Relaxed crystal structures

Ba2MgGa3 (Cm), relaxed in r2SCAN:
{"group": "Cm", "cell": {"a": 11.535, "b": 4.976, "c": 8.002, "beta": 133.65}, "sites": [["Ba", "2a", 0, 0, 0], ["Ba", "2a", 0.5013, 0, 0.3812], ["Mg", "2a", 0.6679, 0, 0.9432], ["Ga", "2a", 0.1825, 0, 0.7758], ["Ga", "2a", 0.3177, 0, 0.607], ["Ga", "2a", 0.8358, 0, 0.4445]]}

LiMg2Ga3 (Cmmm), relaxed in r2SCAN:
{"group": "Cmmm", "cell": {"a": 4.097, "b": 12.309, "c": 4.122}, "sites": [["Li", "2a", 0, 0, 0], ["Mg", "4i", 0, 0.3382, 0], ["Ga", "2c", 0.5, 0, 0.5], ["Ga", "4j", 0, 0.1624, 0.5]]}

Li2MgGa3 (I41/amd), relaxed in r2SCAN:
{"group": "I4_1/amd", "origin": 1, "cell": {"a": 4.801, "c": 17.344}, "sites": [["Ga", "4a", 0, 0, 0], ["Ga", "8e", 0, 0, 0.3335], ["Mg", "4b", 0, 0, 0.5], ["Li", "8e", 0, 0, 0.1627]]}

Li2MgZnGa2 (I41/amd), relaxed in r2SCAN:
{"group": "I4_1/amd", "origin": 1, "cell": {"a": 4.407, "c": 19.324}, "sites": [["Zn", "4a", 0, 0, 0], ["Ga", "8e", 0, 0, 0.3323], ["Mg", "4b", 0, 0, 0.5], ["Li", "8e", 0, 0, 0.1622]]}

Mg2AuGa3 (R-3m), relaxed in r2SCAN:
{"group": "R-3m", "cell": {"a": 5.168, "c": 14.087}, "sites": [["Mg", "6c", 0, 0, 0.3775], ["Au", "3a", 0, 0, 0], ["Ga", "9d", 0.5, 0, 0.5]]}

Mg2AuGa3 (Cmcm), relaxed in r2SCAN:
{"group": "Cmcm", "cell": {"a": 5.276, "b": 10.002, "c": 8.193}, "sites": [["Mg", "8f", 0, 0.3315, 0.0638], ["Au", "4c", 0, 0.8093, 0.25], ["Ga", "4a", 0, 0, 0], ["Ga", "8g", 0.259, 0.0776, 0.25]]}

Li2ZnGa3 (R-3m), relaxed in r2SCAN:
{"group": "R-3m", "cell": {"a": 5.279, "c": 12.557}, "sites": [["Li", "6c", 0, 0, 0.3745], ["Zn", "3a", 0, 0, 0], ["Ga", "9d", 0.5, 0, 0.5]]}

BaGa3Al2 (I4/mmm), relaxed in r2SCAN:
{"group": "I4/mmm", "cell": {"a": 4.495, "c": 27.076}, "sites": [["Ba", "4e", 0, 0, 0.3536], ["Al", "4d", 0, 0.5, 0.25], ["Al", "4e", 0, 0, 0.1946], ["Ga", "4e", 0, 0, 0.0954], ["Ga", "8g", 0, 0.5, 0.0453]]}

Mg2PdGa3 (Cmcm), relaxed in r2SCAN:
{"group": "Cmcm", "cell": {"a": 5.401, "b": 8.951, "c": 8.403}, "sites": [["Mg", "8f", 0, 0.3252, 0.0642], ["Pd", "4c", 0, 0.8251, 0.25], ["Ga", "4a", 0, 0, 0], ["Ga", "8g", 0.2623, 0.0786, 0.25]]}

LiMg2Ga3 (P-3m1), relaxed in r2SCAN:
{"group": "P-3m1", "cell": {"a": 3.082, "c": 13.375}, "sites": [["Li", "1a", 0, 0, 0], ["Ga", "2d", "1/3", "2/3", 0.1606], ["Mg", "2d", "2/3", "1/3", 0.3316], ["Ga", "1b", 0, 0, 0.5]]}

Mg2AuGa3 (P63/mmc), relaxed in r2SCAN:
{"group": "P6_3/mmc", "cell": {"a": 5.356, "c": 8.567}, "sites": [["Mg", "4f", "1/3", "2/3", 0.0671], ["Au", "2a", 0, 0, 0], ["Ga", "6h", 0.8265, 0.653, 0.25]]}

Li2AgGa3 (I41/amd), relaxed in r2SCAN:
{"group": "I4_1/amd", "origin": 1, "cell": {"a": 4.291, "c": 20.66}, "sites": [["Ga", "4a", 0, 0, 0], ["Ga", "8e", 0, 0, 0.3322], ["Ag", "4b", 0, 0, 0.5], ["Li", "8e", 0, 0, 0.1683]]}

Li2MgGa3 (R-3m), relaxed in r2SCAN:
{"group": "R-3m", "cell": {"a": 4.358, "c": 36.295}, "sites": [["Ga", "6c", 0, 0, 0.3455], ["Ga", "6c", 0, 0, 0.4205], ["Ga", "6c", 0, 0, 0.1113], ["Li", "6c", 0, 0, 0.0369], ["Li", "6c", 0, 0, 0.2706], ["Mg", "6c", 0, 0, 0.1903]]}
